Relaxed structures from a DFT study of these cases:
- 1,2-ethanedithiol adsorbed on methylated amorphous SiO2 (a model of SiOCH), with 2.8 Si-CH3 and 1.4 OH per nm²
- the reaction ethanedithiol → C2H5S2* + H* (by S-H scission, opening one of the surface's Si-O bonds; ethanedithiol = 1,2-ethanedithiol) on methylated amorphous SiO2 (a model of SiOCH), with 2.8 Si-CH3 and 1.4 OH per nm²
- the reaction OH* + ethanedithiol → C2H5S2* + H2O (ethanedithiol = 1,2-ethanedithiol) on methylated amorphous SiO2 (a model of SiOCH), with 2.8 Si-CH3 and 1.4 OH per nm²

They can include metastable forms and reference structures, such as a clean host or a free molecule. Learned potentials proposed many of the starting structures, and made any amorphous part.

A slab (C6H26O56S2Si29), relaxed in r2SCAN+rVV10 with the first 34 atoms held:
119
Lattice="12.0481 0 0 -0.1842 12.0409 0 0 0 30" pbc="T T F"
H 6.495 8.504 6
H 1.397 2.37 6.221
H 5.891 4.253 6.189
H 11.44 11.547 6.236
O 0.269 11.59 6.618
O 0.771 2.226 6.933
O 8.161 3.645 7.092
H 10.634 4.226 7.212
Si 6.606 3.958 7.436
Si 6.571 8.685 7.449
Si 0.771 0.764 7.654
O 7.192 10.182 7.744
H 2.94 4.14 7.884
Si 9.444 3.98 8.027
O 5.941 2.668 8.148
O 7.549 7.546 8.092
O 5.076 8.57 8.086
O 2.237 0.405 8.21
O 6.488 5.182 8.481
O 9.145 0.083 8.704
O 11.695 0.874 8.784
O 9.067 5.368 8.81
O 3.884 10.753 8.875
O 9.703 2.679 8.951
Si 7.654 6.183 8.968
Si 7.948 10.878 9
Si 3.326 0.06 9.346
Si 10.2 1.178 9.301
Si 4.285 9.267 9.312
O 8.806 9.659 9.647
O 2.968 8.441 9.835
O 6.863 11.426 10.101
O 5.329 9.28 10.562
O 2.308 11.819 10.685
Si 3.013 4.296 9.33
O 3.002 5.889 9.475
O 4.472 1.165 9.664
Si 5.367 2.516 9.67
O 4.382 3.746 9.991
O 1.802 3.58 10.14
O 7.304 6.466 10.515
Si 2.843 7.025 10.584
O 6.535 2.634 10.81
O 10.32 1.082 10.903
Si 9.199 9.484 11.215
O 1.403 6.794 11.295
O 11.726 3.247 11.533
O 10.674 10.036 11.486
O 4.132 7.032 11.583
Si 1.294 3.311 11.656
O 9.016 7.97 11.721
Si 7.091 11.471 11.714
Si 10.466 2.323 11.933
O 9.042 3.153 11.878
Si 4.969 8.4 11.916
Si 7.576 2.417 12.039
Si 7.672 7.091 11.952
Si 2.005 0.295 12.13
O 7.929 0.852 12.058
O 8.173 10.354 12.098
O 1.976 1.933 12.225
O 0.313 11.842 12.327
O 6.407 7.966 12.517
O 1.682 4.571 12.626
O 5.861 11.274 12.743
Si 1.157 6.119 12.759
Si 11.434 10.614 12.788
O 3.978 9.254 12.861
O 7.988 5.957 13.031
O 0.288 9.367 13.275
O 2.734 11.624 13.267
O 10.771 1.812 13.419
O 11.698 6.114 13.366
O 7.056 2.766 13.536
H 9.236 3.9 13.739
O 1.927 7.175 13.738
O 10.423 11.249 13.901
Si 3.353 10.276 13.953
H 3.897 3.645 14.264
Si 1.132 8.482 14.342
Si 5.965 11.255 14.408
Si 10.315 0.707 14.52
O 9.169 4.284 14.624
Si 8.492 5.772 14.572
H 7.057 9.123 14.706
H 8.274 10.391 14.732
O 8.759 1.011 14.806
O 6.211 0.739 14.927
Si 7.373 1.874 14.909
Si 11.284 6.495 14.936
O 9.695 6.824 14.932
O 2.269 9.494 14.876
O 4.525 10.728 14.944
H 1.709 2.614 15.142
C 7.267 10.136 15.052
H 3.681 1.077 15.409
O 0.045 7.871 15.369
S 3.572 4.115 15.48
H 6.246 5.415 15.488
C 7.102 6.043 15.737
H 6.781 7.085 15.682
H 11.421 4.195 15.82
O 11.1 0.917 15.906
C 2.438 2.766 15.941
H 12.023 0.624 16.013
H 0.857 5.139 16.095
C 11.813 5.173 16.096
H 7.231 10.141 16.144
C 3.172 1.486 16.281
C 7.25 2.767 16.503
H 6.329 3.348 16.561
H 8.103 3.411 16.696
S 2.051 0.157 16.839
H 1.893 3.142 16.809
H 7.388 5.84 16.77
H 3.928 1.654 17.047
H 11.489 5.406 17.113
H 7.211 2 17.281
H 1.584 0.799 17.925

A slab (C6H26O56S2Si29), relaxed in r2SCAN+rVV10 with the first 34 atoms held:
119
Lattice="12.0481 0 0 -0.1842 12.0409 0 0 0 30" pbc="T T F"
H 6.495 8.504 6
H 1.397 2.37 6.221
H 5.891 4.253 6.189
H 11.44 11.547 6.236
O 0.269 11.59 6.618
O 0.771 2.226 6.933
O 8.161 3.645 7.092
H 10.634 4.226 7.212
Si 6.606 3.958 7.436
Si 6.571 8.685 7.449
Si 0.771 0.764 7.654
O 7.192 10.182 7.744
H 2.94 4.14 7.884
Si 9.444 3.98 8.027
O 5.941 2.668 8.148
O 7.549 7.546 8.092
O 5.076 8.57 8.086
O 2.237 0.405 8.21
O 6.488 5.182 8.481
O 9.145 0.083 8.704
O 11.695 0.874 8.784
O 9.067 5.368 8.81
O 3.884 10.753 8.875
O 9.703 2.679 8.951
Si 7.654 6.183 8.968
Si 7.948 10.878 9
Si 3.326 0.06 9.346
Si 10.2 1.178 9.301
Si 4.285 9.267 9.312
O 8.806 9.659 9.647
O 2.968 8.441 9.835
O 6.863 11.426 10.101
O 5.329 9.28 10.562
O 2.308 11.819 10.685
Si 3.011 4.295 9.33
O 3.004 5.888 9.475
O 4.473 1.164 9.664
Si 5.367 2.516 9.67
O 4.379 3.743 9.993
O 1.797 3.581 10.139
O 7.306 6.464 10.516
Si 2.845 7.024 10.582
O 6.539 2.636 10.804
O 10.325 1.083 10.903
Si 9.198 9.482 11.215
O 1.404 6.797 11.293
O 10.676 10.028 11.486
O 11.728 3.248 11.551
O 4.131 7.034 11.586
Si 1.297 3.312 11.658
O 9.016 7.969 11.721
Si 7.091 11.473 11.715
Si 10.468 2.319 11.941
O 9.047 3.152 11.879
Si 4.971 8.399 11.916
O 7.931 0.854 12.05
Si 7.579 2.42 12.034
Si 7.674 7.088 11.954
Si 2 0.294 12.128
O 8.172 10.355 12.099
O 1.975 1.931 12.222
O 0.31 11.837 12.328
O 6.409 7.965 12.517
O 1.701 4.574 12.622
O 5.86 11.285 12.746
Si 1.164 6.119 12.756
Si 11.437 10.603 12.788
O 3.986 9.256 12.866
O 7.994 5.962 13.038
O 0.294 9.36 13.279
O 2.727 11.623 13.265
O 10.768 1.797 13.426
O 11.71 6.109 13.366
O 7.056 2.769 13.528
H 9.226 3.907 13.738
O 1.941 7.173 13.736
Si 3.352 10.28 13.948
O 10.419 11.23 13.9
H 3.632 3.628 14.209
Si 1.14 8.475 14.345
Si 5.955 11.272 14.412
Si 10.301 0.687 14.517
O 9.161 4.281 14.626
Si 8.5 5.779 14.581
H 7.039 9.136 14.688
O 8.744 1.001 14.789
H 8.258 10.4 14.757
O 6.199 0.757 14.93
Si 7.372 1.884 14.901
Si 11.302 6.479 14.942
O 9.715 6.818 14.937
O 2.274 9.494 14.88
O 4.51 10.749 14.949
H 1.956 1.723 15.057
C 7.247 10.141 15.058
O 0.064 7.855 15.377
S 3.71 4.104 15.463
H 6.245 5.481 15.498
H 6.844 7.129 15.716
H 11.387 4.181 15.811
C 7.125 6.074 15.753
O 11.072 0.881 15.912
H 4.307 1.82 15.976
H 11.892 0.403 16.124
C 2.151 1.909 16.115
H 0.866 5.056 16.065
C 11.824 5.141 16.087
H 7.194 10.124 16.149
C 3.529 2.504 16.317
H 2.654 11.67 16.406
H 1.371 2.579 16.48
C 7.263 2.783 16.492
H 6.393 3.44 16.514
H 8.157 3.362 16.706
H 7.412 5.847 16.781
S 1.921 0.364 17.058
H 11.528 5.379 17.111
H 7.139 2.03 17.274
H 3.706 2.718 17.372

A slab (C6H26O56S2Si29), relaxed in r2SCAN+rVV10 with the first 34 atoms held:
119
Lattice="12.0481 0 0 -0.1842 12.0409 0 0 0 30" pbc="T T F"
H 6.495 8.504 6
H 1.397 2.37 6.221
H 5.891 4.253 6.189
H 11.44 11.547 6.236
O 0.269 11.59 6.618
O 0.771 2.226 6.933
O 8.161 3.645 7.092
H 10.634 4.226 7.212
Si 6.606 3.958 7.436
Si 6.571 8.685 7.449
Si 0.771 0.764 7.654
O 7.192 10.182 7.744
H 2.94 4.14 7.884
Si 9.444 3.98 8.027
O 5.941 2.668 8.148
O 7.549 7.546 8.092
O 5.076 8.57 8.086
O 2.237 0.405 8.21
O 6.488 5.182 8.481
O 9.145 0.083 8.704
O 11.695 0.874 8.784
O 9.067 5.368 8.81
O 3.884 10.753 8.875
O 9.703 2.679 8.951
Si 7.654 6.183 8.968
Si 7.948 10.878 9
Si 3.326 0.06 9.346
Si 10.2 1.178 9.301
Si 4.285 9.267 9.312
O 8.806 9.659 9.647
O 2.968 8.441 9.835
O 6.863 11.426 10.101
O 5.329 9.28 10.562
O 2.308 11.819 10.685
Si 3.008 4.294 9.33
O 2.993 5.887 9.477
O 4.472 1.164 9.664
Si 5.365 2.518 9.67
O 4.378 3.746 9.99
O 1.795 3.577 10.136
O 7.306 6.465 10.516
Si 2.841 7.025 10.582
O 6.532 2.638 10.811
O 10.314 1.078 10.904
Si 9.195 9.485 11.217
O 1.399 6.811 11.293
O 11.719 3.241 11.534
O 10.668 10.039 11.497
O 4.132 7.03 11.58
Si 1.288 3.312 11.654
O 9.016 7.97 11.722
Si 7.086 11.47 11.715
Si 10.463 2.315 11.939
O 9.039 3.147 11.888
Si 4.97 8.395 11.913
Si 7.57 2.417 12.043
Si 7.674 7.088 11.954
Si 1.998 0.297 12.125
O 7.921 0.852 12.056
O 8.166 10.353 12.101
O 1.97 1.932 12.217
O 0.309 11.841 12.324
O 6.407 7.962 12.517
O 1.667 4.58 12.613
O 5.855 11.277 12.747
Si 1.149 6.124 12.75
Si 11.435 10.613 12.794
O 3.978 9.251 12.86
O 7.998 5.958 13.034
O 0.296 9.366 13.271
O 2.726 11.624 13.264
O 10.772 1.8 13.424
O 11.69 6.134 13.355
O 7.045 2.76 13.54
H 9.235 3.894 13.728
O 1.927 7.168 13.743
Si 3.353 10.279 13.941
O 10.441 11.241 13.925
Si 1.131 8.475 14.338
Si 5.958 11.259 14.412
Si 10.315 0.702 14.531
H 4.324 2.924 14.477
O 9.174 4.271 14.615
Si 8.496 5.76 14.576
H 7.048 9.124 14.695
O 8.748 0.992 14.783
H 8.263 10.394 14.753
O 6.199 0.742 14.937
H 2.073 1.816 14.862
Si 7.375 1.867 14.912
Si 11.291 6.489 14.935
O 2.269 9.495 14.875
O 4.514 10.732 14.946
O 9.699 6.805 14.957
C 7.254 10.133 15.058
S 3.587 3.624 15.357
O 0.047 7.87 15.371
H 6.235 5.405 15.453
C 7.093 6.02 15.729
H 6.782 7.066 15.688
C 2.425 2.284 15.781
H 11.447 4.179 15.773
O 11.063 0.942 15.928
H 0.896 5.107 16.035
C 11.851 5.149 16.061
H 7.205 10.122 16.149
H 11.928 0.568 16.176
H 1.57 2.777 16.245
H 3.885 0.756 16.275
H 2.013 11.06 16.432
C 7.279 2.751 16.511
H 6.354 3.323 16.597
C 3.038 1.269 16.728
H 8.134 3.395 16.692
H 7.361 5.796 16.762
H 11.555 5.36 17.091
S 1.82 0.005 17.262
H 7.258 1.977 17.284
H 3.387 1.761 17.636

A slab (C6H26O56S2Si29), relaxed in r2SCAN+rVV10 with the first 34 atoms held:
119
Lattice="12.0481 0 0 -0.1842 12.0409 0 0 0 30" pbc="T T F"
H 6.495 8.504 6
H 1.397 2.37 6.221
H 5.891 4.253 6.189
H 11.44 11.547 6.236
O 0.269 11.59 6.618
O 0.771 2.226 6.933
O 8.161 3.645 7.092
H 10.634 4.226 7.212
Si 6.606 3.958 7.436
Si 6.571 8.685 7.449
Si 0.771 0.764 7.654
O 7.192 10.182 7.744
H 2.94 4.14 7.884
Si 9.444 3.98 8.027
O 5.941 2.668 8.148
O 7.549 7.546 8.092
O 5.076 8.57 8.086
O 2.237 0.405 8.21
O 6.488 5.182 8.481
O 9.145 0.083 8.704
O 11.695 0.874 8.784
O 9.067 5.368 8.81
O 3.884 10.753 8.875
O 9.703 2.679 8.951
Si 7.654 6.183 8.968
Si 7.948 10.878 9
Si 3.326 0.06 9.346
Si 10.2 1.178 9.301
Si 4.285 9.267 9.312
O 8.806 9.659 9.647
O 2.968 8.441 9.835
O 6.863 11.426 10.101
O 5.329 9.28 10.562
O 2.308 11.819 10.685
Si 3.017 4.3 9.33
O 3.021 5.893 9.471
O 4.474 1.162 9.662
Si 5.367 2.513 9.67
O 4.381 3.74 9.994
O 1.796 3.601 10.141
O 7.306 6.461 10.517
Si 2.851 7.024 10.583
O 6.536 2.622 10.81
O 10.328 1.09 10.904
Si 9.202 9.476 11.212
O 1.41 6.783 11.289
O 11.722 3.267 11.543
O 10.682 10.02 11.478
O 4.133 7.039 11.59
Si 1.292 3.32 11.656
O 9.017 7.963 11.718
Si 7.097 11.469 11.714
Si 10.465 2.334 11.93
O 9.04 3.158 11.872
Si 4.97 8.406 11.922
Si 7.579 2.412 12.038
Si 7.671 7.089 11.955
Si 1.999 0.292 12.127
O 7.943 0.848 12.064
O 8.176 10.35 12.095
O 1.959 1.929 12.205
O 0.312 11.829 12.332
O 6.411 7.971 12.516
O 1.7 4.57 12.638
O 5.867 11.282 12.746
Si 1.171 6.122 12.76
Si 11.433 10.598 12.785
O 3.99 9.263 12.875
O 7.986 5.965 13.045
O 0.274 9.354 13.295
O 2.738 11.626 13.257
O 10.763 1.816 13.419
O 11.718 6.106 13.373
O 7.067 2.758 13.537
H 9.215 3.917 13.747
O 1.943 7.185 13.731
O 10.39 11.239 13.867
Si 3.355 10.289 13.96
H 3.168 3.191 14.072
Si 1.142 8.481 14.355
Si 5.968 11.257 14.411
Si 10.319 0.687 14.495
O 9.15 4.289 14.636
Si 8.499 5.794 14.586
H 7.038 9.115 14.712
H 8.27 10.368 14.715
O 6.239 0.735 14.941
O 8.787 1.04 14.86
Si 7.383 1.886 14.918
Si 11.305 6.483 14.944
O 9.721 6.83 14.923
O 2.269 9.508 14.881
H 2.146 1.187 15.037
H 4.394 2.371 15.038
C 7.264 10.127 15.049
O 4.523 10.752 14.953
C 3.447 2.908 15.087
O 0.077 7.845 15.389
H 6.244 5.543 15.544
C 2.369 2.028 15.694
O 11.262 0.74 15.808
H 1.446 2.591 15.838
H 11.383 4.177 15.753
C 7.149 6.103 15.782
H 6.899 7.166 15.77
S 3.664 4.488 15.957
C 11.787 5.131 16.092
H 7.241 10.139 16.142
H 0.828 5.064 16.151
H 11.094 1.404 16.477
C 7.211 2.806 16.491
H 6.317 3.432 16.484
H 8.073 3.427 16.717
H 7.451 5.853 16.8
H 3.753 0.523 16.892
H 11.412 5.332 17.098
H 3.817 3.935 17.176
S 2.802 1.366 17.332
H 7.088 2.065 17.285

A slab (C6H26O56S2Si29), relaxed in r2SCAN+rVV10 with the first 34 atoms held:
119
Lattice="12.0481 0 0 -0.1842 12.0409 0 0 0 30" pbc="T T F"
H 6.495 8.504 6
H 1.397 2.37 6.221
H 5.891 4.253 6.189
H 11.44 11.547 6.236
O 0.269 11.59 6.618
O 0.771 2.226 6.933
O 8.161 3.645 7.092
H 10.634 4.226 7.212
Si 6.606 3.958 7.436
Si 6.571 8.685 7.449
Si 0.771 0.764 7.654
O 7.192 10.182 7.744
H 2.94 4.14 7.884
Si 9.444 3.98 8.027
O 5.941 2.668 8.148
O 7.549 7.546 8.092
O 5.076 8.57 8.086
O 2.237 0.405 8.21
O 6.488 5.182 8.481
O 9.145 0.083 8.704
O 11.695 0.874 8.784
O 9.067 5.368 8.81
O 3.884 10.753 8.875
O 9.703 2.679 8.951
Si 7.654 6.183 8.968
Si 7.948 10.878 9
Si 3.326 0.06 9.346
Si 10.2 1.178 9.301
Si 4.285 9.267 9.312
O 8.806 9.659 9.647
O 2.968 8.441 9.835
O 6.863 11.426 10.101
O 5.329 9.28 10.562
O 2.308 11.819 10.685
Si 3.017 4.3 9.33
O 3.015 5.894 9.47
O 4.473 1.164 9.663
Si 5.367 2.515 9.67
O 4.383 3.745 9.99
O 1.801 3.598 10.147
O 7.306 6.465 10.515
Si 2.85 7.024 10.584
O 6.538 2.628 10.808
O 10.327 1.086 10.903
Si 9.2 9.483 11.214
O 1.412 6.781 11.298
O 11.728 3.258 11.543
O 10.677 10.032 11.487
O 4.135 7.036 11.586
Si 1.298 3.317 11.662
O 9.02 7.969 11.718
Si 7.094 11.473 11.714
Si 10.468 2.33 11.931
O 9.044 3.157 11.87
Si 4.974 8.4 11.919
Si 7.581 2.416 12.035
Si 7.677 7.091 11.951
Si 2.002 0.294 12.128
O 7.939 0.851 12.056
O 8.171 10.352 12.098
O 1.967 1.929 12.215
O 0.314 11.834 12.334
O 6.413 7.967 12.517
O 1.695 4.566 12.648
O 5.863 11.287 12.748
Si 1.171 6.117 12.768
Si 11.434 10.606 12.792
O 3.993 9.255 12.876
O 8.004 5.962 13.032
O 0.279 9.358 13.291
O 2.739 11.623 13.255
O 10.762 1.812 13.417
O 11.716 6.108 13.382
O 7.072 2.76 13.535
H 9.226 3.902 13.748
O 1.942 7.183 13.739
O 10.415 11.243 13.897
Si 3.353 10.284 13.951
Si 1.137 8.48 14.352
Si 5.961 11.267 14.412
Si 10.32 0.702 14.516
O 9.157 4.283 14.634
Si 8.502 5.782 14.575
H 2.359 2.381 14.73
H 7.031 9.127 14.718
H 8.262 10.382 14.721
O 8.768 1.009 14.829
O 6.215 0.749 14.942
Si 7.385 1.878 14.909
O 9.714 6.821 14.941
O 2.269 9.505 14.882
Si 11.302 6.48 14.954
O 4.515 10.75 14.953
C 7.257 10.14 15.055
H 3.983 1.929 15.255
S 3.536 4.304 15.411
H 6.225 5.514 15.409
O 0.069 7.853 15.389
C 3.109 2.532 15.509
C 7.106 6.075 15.727
H 6.851 7.136 15.723
H 11.396 4.175 15.804
O 11.133 0.901 15.889
H 12.037 0.559 15.98
H 0.842 5.08 16.144
C 11.799 5.141 16.109
H 7.234 10.152 16.148
H 2.986 11.923 16.401
C 7.251 2.79 16.492
H 6.388 3.457 16.487
H 4.232 4.351 16.56
H 8.143 3.366 16.72
H 7.353 5.798 16.753
C 2.563 2.153 16.871
S 2.067 0.399 16.97
H 1.662 2.721 17.104
H 11.445 5.361 17.119
H 7.1 2.048 17.279
H 3.3 2.351 17.652

A slab (C6H26O56S2Si29), relaxed in r2SCAN+rVV10 with the first 34 atoms held:
119
Lattice="12.0481 0 0 -0.1842 12.0409 0 0 0 30" pbc="T T F"
H 6.495 8.504 6
H 1.397 2.37 6.221
H 5.891 4.253 6.189
H 11.44 11.547 6.236
O 0.269 11.59 6.618
O 0.771 2.226 6.933
O 8.161 3.645 7.092
H 10.634 4.226 7.212
Si 6.606 3.958 7.436
Si 6.571 8.685 7.449
Si 0.771 0.764 7.654
O 7.192 10.182 7.744
H 2.94 4.14 7.884
Si 9.444 3.98 8.027
O 5.941 2.668 8.148
O 7.549 7.546 8.092
O 5.076 8.57 8.086
O 2.237 0.405 8.21
O 6.488 5.182 8.481
O 9.145 0.083 8.704
O 11.695 0.874 8.784
O 9.067 5.368 8.81
O 3.884 10.753 8.875
O 9.703 2.679 8.951
Si 7.654 6.183 8.968
Si 7.948 10.878 9
Si 3.326 0.06 9.346
Si 10.2 1.178 9.301
Si 4.285 9.267 9.312
O 8.806 9.659 9.647
O 2.968 8.441 9.835
O 6.863 11.426 10.101
O 5.329 9.28 10.562
O 2.308 11.819 10.685
Si 3.02 4.298 9.33
O 3.017 5.893 9.47
O 4.472 1.164 9.663
Si 5.369 2.513 9.671
O 4.386 3.744 9.993
O 1.806 3.596 10.148
O 7.307 6.46 10.517
Si 2.848 7.024 10.58
O 6.537 2.622 10.812
O 10.334 1.092 10.902
Si 9.2 9.477 11.213
O 1.403 6.785 11.283
O 11.73 3.272 11.539
O 10.679 10.024 11.482
O 4.129 7.036 11.589
Si 1.3 3.317 11.662
O 9.018 7.964 11.717
Si 7.096 11.47 11.715
Si 10.469 2.342 11.921
O 9.042 3.161 11.862
Si 4.969 8.403 11.92
Si 7.585 2.41 12.037
Si 7.673 7.088 11.955
Si 2.001 0.291 12.131
O 7.95 0.846 12.054
O 8.172 10.347 12.096
O 1.963 1.928 12.215
O 0.314 11.825 12.337
O 6.409 7.967 12.514
O 1.704 4.574 12.641
O 5.867 11.284 12.746
Si 1.159 6.122 12.751
Si 11.429 10.6 12.79
O 3.983 9.258 12.869
O 7.993 5.967 13.046
O 0.267 9.349 13.297
O 2.739 11.625 13.26
O 10.767 1.823 13.406
O 11.71 6.108 13.367
O 7.081 2.748 13.539
H 9.217 3.916 13.745
O 1.941 7.175 13.729
O 10.393 11.241 13.879
Si 3.357 10.286 13.958
H 3.669 2.48 14.27
Si 1.14 8.475 14.351
Si 5.968 11.253 14.413
Si 10.328 0.707 14.488
O 9.157 4.289 14.633
H 3.269 4.855 14.587
Si 8.502 5.79 14.589
H 7.052 9.11 14.678
H 8.271 10.375 14.731
O 8.784 1 14.844
O 6.243 0.729 14.944
Si 7.394 1.871 14.919
Si 11.308 6.47 14.948
O 9.724 6.824 14.936
O 2.265 9.505 14.877
O 4.526 10.737 14.95
C 7.263 10.116 15.043
H 1.331 2.557 15.261
C 3.504 2.598 15.342
H 2.099 0.985 15.447
O 0.08 7.838 15.389
H 6.246 5.531 15.523
O 11.305 0.962 15.744
C 2.156 2.034 15.746
H 11.402 4.16 15.804
S 3.718 4.364 15.752
C 7.142 6.099 15.774
H 6.887 7.161 15.756
H 4.302 2.068 15.86
H 0.857 5.055 16.114
C 11.814 5.126 16.092
H 7.218 10.101 16.135
C 7.258 2.793 16.495
H 6.406 3.474 16.483
H 11.177 0.59 16.615
H 8.158 3.355 16.729
H 7.435 5.852 16.796
H 11.483 5.352 17.109
H 7.083 2.057 17.284
S 1.888 2.01 17.543
H 1.869 3.345 17.701

A slab (C4H20O56Si29), relaxed in r2SCAN+rVV10 with the first 34 atoms held:
109
Lattice="12.0481 0 0 -0.1842 12.0409 0 0 0 30" pbc="T T F"
H 6.495 8.504 6
H 1.397 2.37 6.221
H 5.891 4.253 6.189
H 11.44 11.547 6.236
O 0.269 11.59 6.618
O 0.771 2.226 6.933
O 8.161 3.645 7.092
H 10.634 4.226 7.212
Si 6.606 3.958 7.436
Si 6.571 8.685 7.449
Si 0.771 0.764 7.654
O 7.192 10.182 7.744
H 2.94 4.14 7.884
Si 9.444 3.98 8.027
O 5.941 2.668 8.148
O 7.549 7.546 8.092
O 5.076 8.57 8.086
O 2.237 0.405 8.21
O 6.488 5.182 8.481
O 9.145 0.083 8.704
O 11.695 0.874 8.784
O 9.067 5.368 8.81
O 3.884 10.753 8.875
O 9.703 2.679 8.951
Si 7.654 6.183 8.968
Si 7.948 10.878 9
Si 3.326 0.06 9.346
Si 10.2 1.178 9.301
Si 4.285 9.267 9.312
O 8.806 9.659 9.647
O 2.968 8.441 9.835
O 6.863 11.426 10.101
O 5.329 9.28 10.562
O 2.308 11.819 10.685
Si 3.013 4.297 9.332
O 3.008 5.892 9.471
O 4.473 1.164 9.663
Si 5.367 2.515 9.67
O 4.382 3.745 9.99
O 1.8 3.595 10.151
O 7.307 6.465 10.516
Si 2.849 7.024 10.582
O 6.538 2.629 10.808
O 10.325 1.085 10.903
Si 9.202 9.482 11.212
O 1.408 6.795 11.294
O 10.681 10.029 11.475
O 11.729 3.255 11.552
O 4.136 7.033 11.583
Si 1.3 3.315 11.668
O 9.018 7.97 11.72
Si 7.092 11.467 11.715
Si 10.468 2.326 11.934
O 9.043 3.152 11.876
Si 4.968 8.402 11.918
Si 7.578 2.413 12.037
Si 7.674 7.093 11.953
Si 2.008 0.295 12.131
O 7.932 0.848 12.061
O 8.181 10.356 12.097
O 1.97 1.928 12.216
O 0.318 11.832 12.336
O 6.409 7.968 12.517
O 1.692 4.574 12.642
O 5.863 11.264 12.744
Si 1.161 6.12 12.757
Si 11.44 10.6 12.779
O 3.972 9.249 12.866
O 7.999 5.966 13.037
O 0.282 9.349 13.277
O 2.736 11.619 13.264
O 10.761 1.8 13.42
O 11.703 6.123 13.362
O 7.068 2.761 13.536
H 9.211 3.894 13.743
O 1.937 7.17 13.744
O 10.421 11.23 13.893
Si 3.355 10.28 13.957
Si 1.137 8.476 14.345
Si 5.963 11.25 14.41
Si 10.307 0.687 14.505
O 9.16 4.279 14.628
Si 8.5 5.775 14.578
H 7.044 9.116 14.726
H 8.273 10.373 14.709
O 8.766 1.011 14.83
O 6.216 0.732 14.925
Si 7.371 1.869 14.908
Si 11.302 6.481 14.941
O 2.259 9.506 14.881
O 4.53 10.712 14.949
O 9.712 6.809 14.952
C 7.271 10.133 15.051
H 6.218 5.514 15.433
O 0.06 7.858 15.38
C 7.107 6.067 15.738
H 6.857 7.13 15.738
H 11.408 4.174 15.796
O 11.121 0.869 15.891
H 11.955 0.41 16
H 0.875 5.057 16.069
C 11.833 5.137 16.076
H 7.254 10.156 16.144
C 7.236 2.777 16.494
H 6.359 3.423 16.514
H 8.121 3.367 16.715
H 7.36 5.788 16.761
H 11.53 5.364 17.102
H 7.109 2.026 17.277

A slab (C6H24O55S2Si29), relaxed in r2SCAN+rVV10 with the first 34 atoms held:
116
Lattice="12.0481 0 0 -0.1842 12.0409 0 0 0 30" pbc="T T F"
H 6.495 8.504 6
H 1.397 2.37 6.221
H 5.891 4.253 6.189
H 11.44 11.547 6.236
O 0.269 11.59 6.618
O 0.771 2.226 6.933
O 8.161 3.645 7.092
H 10.634 4.226 7.212
Si 6.606 3.958 7.436
Si 6.571 8.685 7.449
Si 0.771 0.764 7.654
O 7.192 10.182 7.744
H 2.94 4.14 7.884
Si 9.444 3.98 8.027
O 5.941 2.668 8.148
O 7.549 7.546 8.092
O 5.076 8.57 8.086
O 2.237 0.405 8.21
O 6.488 5.182 8.481
O 9.145 0.083 8.704
O 11.695 0.874 8.784
O 9.067 5.368 8.81
O 3.884 10.753 8.875
O 9.703 2.679 8.951
Si 7.654 6.183 8.968
Si 7.948 10.878 9
Si 3.326 0.06 9.346
Si 10.2 1.178 9.301
Si 4.285 9.267 9.312
O 8.806 9.659 9.647
O 2.968 8.441 9.835
O 6.863 11.426 10.101
O 5.329 9.28 10.562
O 2.308 11.819 10.685
Si 3.009 4.299 9.331
O 3.01 5.894 9.47
O 4.474 1.163 9.663
Si 5.365 2.516 9.668
O 4.377 3.742 9.99
O 1.791 3.606 10.15
O 7.31 6.466 10.516
Si 2.848 7.024 10.582
O 6.54 2.635 10.8
O 10.322 1.085 10.904
Si 9.2 9.486 11.214
O 1.407 6.797 11.294
O 10.677 10.039 11.483
O 11.731 3.248 11.561
O 4.136 7.032 11.583
Si 1.302 3.319 11.671
O 9.021 7.973 11.721
Si 7.089 11.472 11.714
Si 10.468 2.322 11.939
O 9.045 3.153 11.877
Si 4.974 8.398 11.917
Si 7.575 2.423 12.033
Si 7.679 7.091 11.953
Si 2.006 0.301 12.127
O 7.921 0.855 12.067
O 8.175 10.359 12.098
O 1.988 1.932 12.197
O 0.314 11.847 12.337
O 6.413 7.965 12.517
O 1.696 4.579 12.641
O 5.856 11.269 12.741
Si 1.16 6.123 12.758
Si 11.431 10.618 12.786
O 3.984 9.247 12.87
O 8.008 5.961 13.033
O 0.282 9.375 13.29
O 2.735 11.617 13.258
O 10.751 1.799 13.428
O 11.703 6.125 13.367
O 7.048 2.786 13.523
O 1.932 7.18 13.741
H 9.236 3.894 13.76
O 10.406 11.25 13.894
Si 3.357 10.277 13.951
Si 1.133 8.483 14.346
Si 5.954 11.271 14.406
Si 10.286 0.7 14.528
O 9.153 4.277 14.643
Si 8.498 5.775 14.579
H 7.048 9.146 14.735
H 8.268 10.41 14.726
O 8.737 1.045 14.828
O 6.186 0.76 14.905
H 3.257 1.681 14.883
Si 7.339 1.901 14.901
Si 11.3 6.484 14.947
O 9.709 6.813 14.95
O 2.269 9.501 14.882
O 4.52 10.734 14.95
H 0.742 11.856 15.031
C 7.264 10.165 15.061
H 6.225 5.477 15.438
O 0.056 7.867 15.38
S 2.404 2.26 15.744
C 7.095 6.067 15.725
H 6.813 7.121 15.686
H 11.47 4.17 15.777
H 0.875 5.115 16.134
C 11.832 5.15 16.089
C 0.602 12.027 16.096
H 7.241 10.189 16.153
S 11.266 0.902 16.375
C 7.18 2.793 16.492
H 6.246 3.354 16.542
H 0.505 11.058 16.59
H 2.858 0.086 16.653
C 1.983 0.739 16.655
H 8.015 3.455 16.7
H 7.35 5.833 16.759
H 11.468 5.347 17.1
H 7.14 2.027 17.271
H 1.798 1.037 17.688
